Relaxed structures from a DFT study of these cases:
- Cu on Ga's site with added H near the interface of amorphous Al2O3 on amorphous InGaZnO4
- Cu on Ga's site near the interface of amorphous Al2O3 on amorphous InGaZnO4

They can include metastable forms and reference structures, such as a clean host or a free molecule. Learned potentials proposed many of the starting structures, and made any amorphous part.

A periodic cell (Al52CuGa19In20O158Zn20, charge +1, net moment 1 μB), relaxed in HSE06:
270
Lattice="11 0 0 0 11 0 0 0 25.6374" pbc="T T T"
O 7.574 9.399 0.238
O 0.255 9.868 0.225
Ga 8.308 3.689 0.296
In 2.568 3.877 0.459
Zn 6.9 0.164 0.616
Zn 3.522 0.499 0.609
O 5.716 7.148 0.712
Ga 5.665 5.222 1.016
In 9.416 9.012 1.036
O 8.984 5.248 1.109
In 10.945 6.078 1.056
In 3.535 7.429 1.059
O 1.374 7.663 1.093
O 5.814 3.097 1.166
O 3.822 5.323 1.255
O 3.343 9.77 1.521
O 3.059 2.14 1.619
O 9.092 2.595 1.579
Zn 10.998 2.843 1.629
O 0.389 0.907 1.728
Zn 1.475 9.597 1.792
O 0.92 4.459 2.158
O 5.837 0.146 2.359
O 9.765 7.448 2.466
O 8.836 10.439 2.536
Ga 5.796 1.989 2.566
O 6.371 5.363 2.785
Zn 8.565 5.698 2.982
O 4.253 7.666 3.045
Ga 10.406 0.19 3.091
Ga 2.819 1.923 3.405
In 4.271 9.82 3.381
Zn 8.819 2.728 3.459
O 0.499 9.665 3.5
O 7.153 1.932 3.815
O 1.274 6.725 3.768
O 4.589 2.52 3.902
Ga 1.452 4.864 3.904
In 6.096 7.171 3.91
Ga 10.876 7.896 3.868
Zn 5.016 4.522 3.957
O 2.915 0.26 4.12
In 7.373 10.828 4.16
O 1.66 2.963 4.32
O 9.373 4.352 4.29
O 10.128 1.372 4.471
Zn 3.068 7.046 4.548
O 5.999 9.238 4.494
O 3.271 5.067 4.588
O 7.929 6.718 4.752
Zn 1.693 10.04 5.081
O 3.166 8.825 5.255
Ga 5.636 2.256 5.54
Zn 10.995 3.021 5.487
O 6.19 4.039 5.498
O 8.725 10.059 5.543
O 10.529 8.018 5.629
O 0.842 4.851 5.802
O 5.163 6.744 5.812
O 6.479 0.728 5.97
In 8.255 4.763 5.958
In 2.72 3.91 6.335
In 8.534 8.12 6.326
In 4.935 8.684 6.407
In 9.836 0.545 6.462
Zn 0.066 6.41 6.573
O 4.088 2.231 6.684
O 0.812 10.58 6.739
O 9.653 2.725 6.944
Zn 2.544 0.883 7.131
O 1.375 2.449 7.099
Zn 5.68 5.365 7.111
O 9.16 6.259 7.255
O 4.377 10.386 7.404
O 6.823 8.719 7.516
O 1.281 7.351 7.745
O 7.317 4.339 7.8
O 4.04 4.522 7.858
In 6.569 10.841 7.86
Ga 0.704 9.081 7.971
O 8.553 0.574 8.093
Ga 4.4 2.511 8.609
In 8.009 2.578 8.645
In 0.091 3.017 8.668
O 10.007 9.08 8.749
O 6.036 1.692 8.879
Zn 8.383 5.57 8.994
O 3.217 1.053 9.092
O 5.941 6.211 9.085
Ga 3.594 10.158 9.065
Zn 1.552 6.18 9.227
O 1.805 9.808 9.245
O 9.396 3.908 9.602
Ga 4.444 5.295 9.572
O 1.515 4.148 9.671
O 4.508 8.757 9.658
O 10.814 1.242 9.751
In 6.478 8.152 9.762
O 7.034 10.211 9.984
In 9.18 10.903 10.039
Zn 1.5 0.498 10.172
O 4.281 3.521 10.206
O 3.168 6.335 10.266
O 8.309 7.098 10.285
Ga 9.95 8.013 10.284
O 0.236 6.795 10.58
O 8.132 1.677 10.666
Zn 6.355 0.918 10.885
Ga 2.588 3.391 11.043
Cu 3.504 8.02 11.101
O 9.85 9.473 11.45
In 9.411 2.993 11.648
O 2.122 1.664 11.658
O 3.011 9.784 11.768
In 1.186 5.812 12.11
O 5.741 7.92 12.142
Zn 7.915 6.383 12.175
O 5.156 1.432 12.281
O 0.125 3.859 12.348
O 8.313 4.585 12.443
O 5.852 6.474 12.367
Zn 3.593 0.419 12.513
O 2.79 4.494 12.457
O 2.737 7.276 12.735
O 10.126 1.236 12.871
Zn 4.122 5.713 13.019
Ga 0.921 1.416 13.097
O 8.267 7.957 13.295
Ga 2.177 9.04 13.254
Ga 9.723 9.129 13.271
O 0.435 8.402 13.648
Ga 5.86 2.284 13.728
O 7.687 2.286 13.814
Ga 6.56 8.537 13.799
O 1.857 10.954 13.84
O 5.912 4.146 13.967
O 0.322 5.772 13.978
Al 7.867 4.105 14.065
O 6.314 10.275 14.075
Al 0.071 4.056 14.19
O 1.074 2.619 14.404
In 9.226 1.214 14.848
O 9.546 10.117 14.784
O 9.467 3.689 14.911
O 3.127 9.117 14.938
Al 0.541 7.169 14.957
O 7.594 5.624 15.06
O 4.032 5.804 15.101
O 5.686 7.588 15.245
Al 5.792 5.433 15.296
O 5.278 1.559 15.36
Al 6.187 0.005 15.636
Al 3.737 7.555 15.558
Al 2.095 10.464 15.616
O 2.021 6.867 15.812
O 3.091 3.476 15.886
O 10.168 7.368 15.976
Al 2.441 5.102 16.083
Al 1.445 2.564 16.15
O 0.693 4.309 16.164
O 7.772 0.471 16.261
O 2.313 1.037 16.314
Al 8.538 6.622 16.262
O 8.104 8.422 16.349
Al 9.804 9.127 16.299
O 0.61 9.686 16.299
Al 4.592 2.824 16.46
O 10.571 1.912 16.559
Al 9.812 3.597 16.748
O 5.722 4.215 16.673
O 5.508 9.797 16.756
Al 6.466 8.222 16.914
O 8.994 5.173 17.242
O 8.034 2.918 17.309
O 6.875 6.446 17.388
O 4.006 7.706 17.379
Al 7.248 4.502 17.572
O 2.814 10.183 17.639
Al 7.862 1.255 17.824
O 2.546 5.264 17.861
Al 4.277 9.367 17.922
O 4.332 2.002 17.968
Al 1.067 9.632 18.004
Al 2.677 1.094 18.148
O 1.586 2.606 18.081
Al 2.726 6.912 18.38
O 10.155 9.175 18.363
O 10.361 3.545 18.538
Al 10.905 1.807 18.601
Al 1.162 4.338 18.626
O 1.381 8.017 18.57
O 6.476 0.559 18.688
O 6.643 8.53 18.72
O 0.91 0.211 18.795
O 9.317 0.86 18.752
O 0.145 5.793 18.893
Al 9.462 5.095 19.177
Al 7.22 6.842 19.171
Al 10.71 7.481 19.229
O 7.45 4.81 19.33
O 8.966 6.916 19.316
Al 5.135 1.55 19.502
Al 9.481 10.329 19.593
O 4.542 9.388 19.693
Al 6.381 10.002 19.82
O 3.365 0.908 19.881
O 3.459 6.761 19.972
O 1.878 4.254 20.341
O 0.463 1.898 20.414
O 5.965 6.43 20.386
O 6.004 2.835 20.472
O 8.015 10.153 20.483
Al 0.979 0.19 20.685
Al 6.189 4.656 20.783
Al 4.851 7.788 20.763
O 5.583 0.389 20.916
O 9.755 4.757 20.906
O 2.095 9.772 20.859
O 0.121 7.519 20.963
O 10.463 10.325 21.016
Al 3.761 10.514 20.958
Al 2.949 5.477 21.068
Al 1.286 2.994 21.446
O 6.199 8.822 21.479
O 4.38 4.588 21.658
Al 6.616 1.689 21.819
Al 0.037 5.815 21.751
Al 1.678 8.173 21.76
O 3.615 8.204 22.034
O 1.793 6.27 22.141
Al 7.617 9.625 22.122
O 8.285 2.337 22.237
O 7.213 4.84 22.309
Al 8.919 4.193 22.374
O 0.979 0.464 22.498
O 2.676 2.455 22.49
O 0.353 3.912 22.598
Al 10.616 10.218 22.826
O 3.861 10.932 22.759
Al 4.145 3.349 22.904
O 7.025 0.1 23.014
O 9.071 9.056 22.963
O 5.613 2.379 23.128
O 9.794 5.932 23.058
Al 2.443 0.844 23.281
O 0.776 8.853 23.257
Al 6.599 5.714 23.721
O 5.058 6.43 23.689
Al 9.276 7.443 23.732
Al 4.152 7.883 23.651
Al 5.365 10.797 23.699
Al 8.691 1.682 23.847
O 9.993 0.497 24.158
O 9.305 3.516 24.214
O 7.597 7.119 24.206
Al 0.095 3.863 24.3
O 5.37 9.1 24.25
O 4.056 3.419 24.674
O 2.825 8.009 24.762
O 2.111 0.492 24.929
Al 5.709 2.581 25.013
Al 1.042 8.37 24.984
O 6.686 4.551 25.113
O 5.2 0.751 25.207
O 7.502 1.904 25.166
O 1.011 5.069 25.168
O 10.272 7.626 25.189
Al 6.542 8.155 25.198
O 0.575 2.525 25.338
Al 0.413 0.697 25.482

A periodic cell (Al52CuGa19In20O158Zn20), relaxed in HSE06:
270
Lattice="11 0 0 0 11 0 0 0 25.6374" pbc="T T T"
O 7.571 9.459 0.21
O 0.261 9.898 0.209
Ga 8.306 3.739 0.282
In 2.581 3.946 0.475
O 5.704 7.184 0.636
Zn 6.913 0.222 0.66
Zn 3.538 0.552 0.668
In 3.583 7.518 1.049
In 9.403 9.071 1.023
Ga 5.682 5.3 1.055
O 8.985 5.31 1.06
In 10.954 6.127 1.139
O 1.392 7.705 1.105
O 5.821 3.22 1.165
O 3.83 5.394 1.273
O 3.044 2.211 1.641
O 9.074 2.671 1.602
Zn 10.982 2.876 1.591
O 3.334 9.822 1.591
O 0.38 0.946 1.7
Zn 1.455 9.646 1.8
O 0.913 4.456 2.17
O 5.816 0.295 2.336
O 9.631 7.53 2.495
O 8.784 10.564 2.458
Ga 5.805 2.117 2.567
O 6.377 5.559 2.847
Zn 8.433 5.793 2.901
Ga 10.351 0.29 3.054
O 4.296 7.698 3.05
Ga 2.831 2.025 3.437
Zn 8.854 2.857 3.505
O 0.388 9.723 3.457
In 4.241 9.881 3.479
O 1.038 6.709 3.661
O 7.156 2.079 3.822
O 4.59 2.675 3.878
Ga 1.326 4.875 3.945
Ga 10.727 7.974 3.915
Zn 4.992 4.682 3.967
In 7.353 10.912 4.101
O 2.88 0.362 4.157
O 9.326 4.555 4.232
Zn 2.862 7.107 4.197
In 6.01 7.33 4.27
O 1.639 3.02 4.381
O 6.007 9.382 4.398
O 10.117 1.453 4.455
O 3.202 5.186 4.542
O 7.886 6.904 4.998
Zn 1.559 10.166 5.022
O 2.919 8.816 5.062
Ga 5.692 2.425 5.495
O 6.162 4.226 5.536
O 8.709 10.096 5.496
Zn 0.099 2.998 5.666
O 10.614 8.149 5.702
O 6.494 0.858 5.893
O 0.847 4.958 5.869
In 8.304 5.02 5.938
O 5.033 6.854 6.102
In 2.754 4.062 6.335
In 9.758 0.562 6.458
In 8.646 8.244 6.542
O 4.109 2.394 6.581
Zn 0.307 6.611 6.711
O 0.806 10.762 6.727
In 3.804 8.311 6.876
Zn 2.686 0.962 7.037
O 9.684 2.629 6.971
O 1.462 2.585 7.18
O 4.059 10.419 7.195
Zn 5.704 5.421 7.309
O 9.429 6.344 7.337
O 1.712 7.757 7.623
In 6.385 10.827 7.63
O 7.472 4.505 7.766
O 7.05 8.812 7.783
O 3.968 4.56 7.996
Ga 0.822 9.364 7.968
O 8.437 0.451 8.124
In 8.106 2.6 8.476
Ga 4.391 2.675 8.524
O 6.104 1.976 8.573
O 10.133 9.116 8.68
In 0.29 3.05 8.856
O 4.158 8.37 8.947
O 3.278 1.19 9.045
Zn 8.643 5.538 8.989
Ga 3.866 10.279 9.084
O 5.829 6.076 9.294
O 1.979 9.811 9.41
O 10.968 1.122 9.557
O 9.471 3.807 9.599
In 6.215 8.102 9.567
O 5.643 10.532 9.632
Zn 2.291 7.705 9.682
Ga 4.266 5.264 9.787
O 1.748 3.896 10.026
In 9.362 10.938 9.962
Zn 1.674 0.577 10.17
O 8.376 7.046 10.197
Ga 10.001 7.95 10.177
O 4.492 3.447 10.297
O 0.506 6.998 10.437
Zn 6.134 1.305 10.482
O 8.098 1.531 10.563
O 3.142 6.325 10.702
Ga 2.929 3.041 11.258
O 9.754 9.42 11.336
In 1.324 5.398 11.606
O 6 8.688 11.567
In 9.195 2.862 11.718
O 2.212 1.438 11.761
Zn 7.732 6.352 11.967
O 3.517 9.354 12.002
O 5.327 1.264 12.213
O 10.966 3.74 12.153
Cu 4.552 7.851 12.294
O 8.144 4.557 12.389
Zn 5.203 10.378 12.396
O 2.942 4.289 12.564
O 10.161 1.158 12.834
O 5.787 6.626 12.845
Ga 0.989 1.29 13.127
Ga 9.81 8.98 13.138
O 8.371 7.769 13.249
Zn 4.394 5.14 13.422
Ga 2.3 9.086 13.387
O 3.31 7.305 13.485
O 0.559 8.276 13.46
Ga 5.938 2.134 13.677
O 0.627 5.603 13.657
O 7.798 2.244 13.799
Al 0.022 3.999 13.906
Ga 6.673 8.139 13.856
O 1.559 10.749 13.947
O 5.883 3.933 13.951
Al 7.773 4.117 14.061
O 6.238 9.957 14.074
O 1.038 2.636 14.348
O 9.525 9.955 14.642
Al 0.641 6.965 14.678
In 9.291 1.077 14.806
O 9.495 3.892 14.837
O 7.487 5.601 15.086
O 3.108 9.192 15.138
O 5.325 1.419 15.314
O 4.138 5.687 15.419
Al 3.669 7.487 15.397
O 5.726 7.57 15.412
Al 6.175 10.86 15.611
O 1.993 6.749 15.735
O 10.215 7.225 15.653
Al 1.96 10.42 15.697
O 3.086 3.387 15.886
Al 5.841 5.675 15.886
Al 1.407 2.531 16.118
Al 2.5 5.04 16.142
Al 8.661 6.477 16.123
Al 9.841 8.965 16.095
O 7.791 0.304 16.194
O 2.241 0.998 16.316
O 10.534 1.879 16.404
Al 4.611 2.716 16.413
O 0.716 4.261 16.385
O 8.198 8.232 16.405
O 0.483 9.643 16.403
Al 9.859 3.573 16.678
O 5.776 4.053 16.771
O 5.545 9.757 16.831
Al 6.523 8.204 16.994
O 8.092 2.783 17.231
O 8.944 5.114 17.233
O 3.946 7.676 17.341
O 6.685 6.342 17.431
Al 7.3 4.29 17.645
O 2.726 10.16 17.701
Al 7.898 1.127 17.759
O 4.317 1.882 17.922
O 2.591 5.224 17.905
Al 4.196 9.321 17.869
O 1.538 2.524 18.114
Al 0.985 9.563 18.113
Al 2.641 1.038 18.159
Al 2.748 6.881 18.387
O 10.301 3.468 18.533
Al 1.131 4.308 18.51
O 1.378 7.936 18.602
O 10.182 9.063 18.565
O 6.509 0.519 18.675
O 9.334 0.78 18.731
Al 10.895 1.775 18.715
O 6.743 8.469 18.758
O 0.86 0.174 18.87
O 0.105 5.735 18.869
Al 9.466 5.016 19.228
Al 7.213 6.75 19.184
Al 10.691 7.411 19.287
O 7.469 4.699 19.361
O 8.944 6.803 19.363
Al 5.125 1.48 19.477
O 4.56 9.34 19.648
Al 9.486 10.282 19.655
Al 6.389 9.956 19.812
O 3.356 0.86 19.892
O 3.479 6.744 19.986
O 1.853 4.252 20.311
O 5.96 6.367 20.383
O 0.437 1.882 20.496
O 5.973 2.782 20.461
O 8.003 10.163 20.519
Al 0.967 0.168 20.747
Al 6.152 4.598 20.796
Al 4.863 7.753 20.761
O 5.579 0.335 20.9
O 2.064 9.738 20.859
O 9.779 4.685 20.956
Al 2.944 5.449 21.044
O 0.112 7.444 21.011
Al 3.755 10.443 20.961
O 10.437 10.341 21.095
Al 1.308 3.014 21.446
O 6.212 8.773 21.474
O 4.369 4.549 21.638
Al 6.595 1.649 21.811
Al 0.074 5.753 21.813
Al 1.668 8.146 21.771
O 3.626 8.266 22.01
Al 7.6 9.611 22.144
O 8.254 2.33 22.239
O 1.845 6.271 22.157
O 7.183 4.833 22.312
Al 8.865 4.179 22.388
O 2.682 2.433 22.483
O 0.994 0.418 22.559
O 0.471 3.98 22.631
O 3.866 10.93 22.764
Al 4.136 3.337 22.902
Al 10.602 10.208 22.878
O 7.009 0.101 23.021
O 9.059 9.056 22.998
O 5.601 2.367 23.127
O 9.8 5.914 23.096
Al 2.461 0.841 23.303
O 0.757 8.819 23.27
O 5.04 6.458 23.601
Al 4.155 7.923 23.629
Al 6.578 5.75 23.706
Al 5.355 10.84 23.727
Al 9.29 7.438 23.754
Al 8.679 1.694 23.852
O 9.977 0.513 24.176
O 9.312 3.523 24.183
O 7.59 7.146 24.185
O 5.37 9.134 24.243
Al 0.096 3.925 24.31
O 4.053 3.459 24.669
O 2.838 8.056 24.76
O 2.14 0.532 24.964
Al 5.709 2.637 25.015
Al 1.044 8.379 25
O 6.688 4.602 25.098
O 5.195 0.804 25.226
O 7.497 1.955 25.172
O 0.998 5.118 25.214
O 10.268 7.646 25.223
Al 6.56 8.207 25.175
O 0.566 2.559 25.313
Al 0.425 0.732 25.469

A periodic cell (Al52CuGa19In20O158Zn20), relaxed in HSE06:
270
Lattice="11 0 0 0 11 0 0 0 25.6374" pbc="T T T"
O 7.579 9.463 0.215
O 0.266 9.902 0.217
Ga 8.304 3.748 0.295
In 2.584 3.951 0.479
O 5.695 7.189 0.625
Zn 6.907 0.223 0.653
Zn 3.545 0.548 0.668
In 9.408 9.073 1.042
Ga 5.685 5.307 1.063
O 8.977 5.325 1.064
In 10.951 6.129 1.141
In 3.579 7.521 1.059
O 1.391 7.706 1.105
O 5.836 3.221 1.166
O 3.833 5.399 1.273
O 3.05 2.212 1.632
O 9.083 2.685 1.609
Zn 10.992 2.881 1.608
O 3.336 9.808 1.578
O 0.383 0.949 1.714
Zn 1.458 9.642 1.816
O 0.916 4.473 2.174
O 5.797 0.284 2.313
O 9.65 7.527 2.508
O 8.804 10.555 2.483
Ga 5.813 2.104 2.563
O 6.378 5.573 2.85
Zn 8.434 5.796 2.917
Ga 10.368 0.288 3.08
O 4.297 7.706 3.067
Ga 2.843 2.023 3.432
Zn 8.851 2.862 3.517
O 0.409 9.72 3.484
In 4.266 9.886 3.46
O 1.066 6.72 3.685
O 7.173 2.034 3.801
O 4.602 2.662 3.873
Ga 10.74 7.971 3.938
Zn 5.005 4.673 3.978
Ga 1.357 4.88 3.952
O 2.89 0.347 4.123
In 7.379 10.907 4.135
O 9.289 4.557 4.26
Zn 2.878 7.122 4.25
In 6.002 7.333 4.3
O 1.644 3.019 4.358
O 6.019 9.392 4.409
O 10.121 1.454 4.48
O 3.219 5.191 4.55
O 7.88 6.923 5.014
Zn 1.598 10.173 5.043
O 2.968 8.83 5.119
Ga 5.683 2.409 5.511
O 6.181 4.197 5.511
O 8.738 10.088 5.52
Zn 0.112 2.987 5.657
O 10.612 8.122 5.725
O 6.544 0.876 5.933
O 0.857 4.938 5.872
In 8.219 5.026 5.947
O 5.064 6.854 6.156
In 2.779 4.052 6.359
In 9.777 0.554 6.492
O 4.12 2.344 6.58
In 8.644 8.245 6.575
Zn 0.28 6.573 6.715
O 0.828 10.745 6.745
In 3.851 8.311 6.932
O 9.707 2.623 7.014
Zn 2.731 0.974 7.104
O 1.467 2.553 7.163
O 4.129 10.416 7.289
O 9.392 6.328 7.359
Zn 5.62 5.443 7.461
O 1.724 7.738 7.626
In 6.357 10.84 7.675
O 7.41 4.49 7.793
O 7.056 8.838 7.838
O 3.967 4.524 7.984
Ga 0.838 9.349 7.982
O 8.418 0.453 8.139
In 8.068 2.59 8.48
O 6.067 1.936 8.636
Ga 4.396 2.777 8.57
O 10.133 9.105 8.669
In 0.234 3.034 8.8
Zn 8.584 5.535 9.007
O 4.181 8.348 9.023
O 3.324 1.219 9.114
Ga 3.873 10.257 9.17
O 5.886 6.115 9.383
O 1.992 9.809 9.421
O 10.937 1.105 9.526
O 9.422 3.797 9.611
Zn 2.293 7.551 9.586
In 6.259 8.152 9.656
O 5.658 10.441 9.794
O 1.68 3.813 10.017
In 9.344 10.927 9.965
Zn 1.645 0.588 10.126
O 8.342 7.071 10.216
Ga 9.991 7.931 10.157
O 4.54 3.482 10.4
O 0.465 6.94 10.389
Zn 6.109 1.312 10.536
Ga 4.619 5.372 10.469
O 8.073 1.501 10.592
O 3.064 6.28 10.734
Ga 2.895 2.992 11.199
O 9.749 9.402 11.323
In 1.278 5.346 11.574
O 2.207 1.379 11.747
In 9.177 2.851 11.699
O 6.069 8.51 11.871
Zn 7.629 6.32 11.956
O 3.595 9.29 12.092
O 10.931 3.719 12.166
O 5.378 6.08 12.186
O 5.285 1.279 12.258
Cu 4.462 7.685 12.261
O 8.1 4.538 12.382
Zn 5.147 10.397 12.448
O 2.835 4.179 12.564
O 10.158 1.133 12.83
Ga 0.988 1.267 13.11
Ga 9.828 8.962 13.113
O 8.366 7.744 13.236
Ga 2.283 9.057 13.396
Zn 4.274 4.944 13.481
O 3.2 7.239 13.482
O 0.547 8.256 13.455
Ga 5.942 2.117 13.717
O 0.609 5.582 13.656
O 7.795 2.228 13.803
Ga 6.777 8.421 13.811
Al 0.026 3.974 13.912
O 1.565 10.729 13.942
O 5.879 3.917 14.046
Al 7.788 4.091 14.06
O 6.317 10.169 14.083
O 1.022 2.595 14.353
O 9.506 9.941 14.609
Al 0.636 6.941 14.674
In 9.311 1.076 14.802
O 9.495 3.852 14.837
O 7.513 5.591 15.042
O 3.115 9.177 15.127
O 5.751 7.592 15.197
O 5.332 1.452 15.373
O 4.145 5.69 15.398
Al 3.661 7.473 15.353
O 1.988 6.745 15.744
O 10.213 7.224 15.654
Al 1.976 10.418 15.694
Al 6.208 10.934 15.677
Al 5.864 5.631 15.798
O 3.086 3.398 15.868
Al 1.407 2.525 16.116
Al 2.48 5.04 16.144
Al 8.644 6.488 16.103
Al 9.843 8.969 16.069
O 7.84 0.308 16.226
O 2.254 0.999 16.314
O 8.185 8.254 16.348
O 10.542 1.873 16.432
Al 4.604 2.743 16.437
O 0.713 4.26 16.358
O 0.481 9.654 16.387
Al 9.864 3.574 16.676
O 5.773 4.071 16.784
O 5.537 9.744 16.779
Al 6.506 8.2 16.924
O 8.097 2.784 17.236
O 8.937 5.117 17.211
O 6.681 6.377 17.34
O 3.984 7.664 17.302
Al 7.304 4.285 17.632
O 2.736 10.151 17.679
Al 7.918 1.137 17.784
O 4.306 1.906 17.94
O 2.592 5.222 17.902
Al 4.208 9.312 17.85
O 1.545 2.537 18.105
Al 0.988 9.567 18.098
Al 2.639 1.039 18.161
Al 2.765 6.885 18.361
O 10.305 3.48 18.528
Al 1.133 4.312 18.527
O 6.499 0.518 18.647
O 1.39 7.937 18.573
O 10.195 9.074 18.559
Al 10.902 1.782 18.699
O 6.729 8.477 18.703
O 9.343 0.793 18.757
O 0.877 0.182 18.854
O 0.106 5.742 18.855
Al 7.204 6.765 19.137
Al 9.463 5.032 19.213
O 7.462 4.727 19.333
O 8.939 6.821 19.321
Al 10.697 7.419 19.269
Al 5.126 1.485 19.48
O 4.558 9.34 19.631
Al 9.493 10.283 19.656
Al 6.388 9.95 19.791
O 3.353 0.856 19.892
O 3.475 6.752 19.97
O 1.848 4.259 20.312
O 5.957 6.376 20.346
O 0.448 1.889 20.482
O 5.988 2.789 20.452
O 8.003 10.151 20.499
Al 0.975 0.176 20.739
Al 6.152 4.612 20.785
Al 4.86 7.754 20.751
O 2.062 9.737 20.848
O 5.585 0.338 20.884
O 9.77 4.705 20.943
Al 2.942 5.459 21.036
O 0.112 7.453 20.993
Al 3.755 10.438 20.956
O 10.442 10.351 21.092
Al 1.304 3.017 21.449
O 6.213 8.773 21.449
O 4.369 4.556 21.621
Al 6.602 1.656 21.812
Al 0.068 5.765 21.805
Al 1.664 8.155 21.767
O 3.628 8.274 22.003
O 1.841 6.278 22.148
Al 7.597 9.613 22.13
O 8.261 2.34 22.242
O 7.183 4.847 22.3
Al 8.869 4.196 22.386
O 1.003 0.429 22.548
O 2.683 2.449 22.485
O 0.453 3.982 22.626
O 3.867 10.938 22.753
Al 4.14 3.352 22.901
Al 10.605 10.221 22.877
O 7.001 0.102 23.002
O 9.056 9.066 22.989
O 5.606 2.382 23.119
O 9.794 5.93 23.084
Al 2.466 0.851 23.302
O 0.756 8.827 23.267
O 5.038 6.458 23.573
Al 4.154 7.923 23.626
Al 6.578 5.756 23.703
Al 5.355 10.843 23.72
Al 9.287 7.451 23.755
Al 8.697 1.717 23.858
O 9.986 0.522 24.173
O 9.313 3.538 24.187
O 7.587 7.155 24.183
O 5.374 9.136 24.233
Al 0.1 3.924 24.314
O 4.058 3.47 24.666
O 2.837 8.054 24.756
O 2.143 0.535 24.961
Al 5.714 2.647 25.013
Al 1.045 8.385 25.002
O 6.687 4.608 25.094
O 5.195 0.812 25.212
O 7.502 1.959 25.17
O 0.999 5.121 25.212
O 10.266 7.655 25.223
Al 6.562 8.216 25.177
O 0.565 2.561 25.32
Al 0.431 0.735 25.483
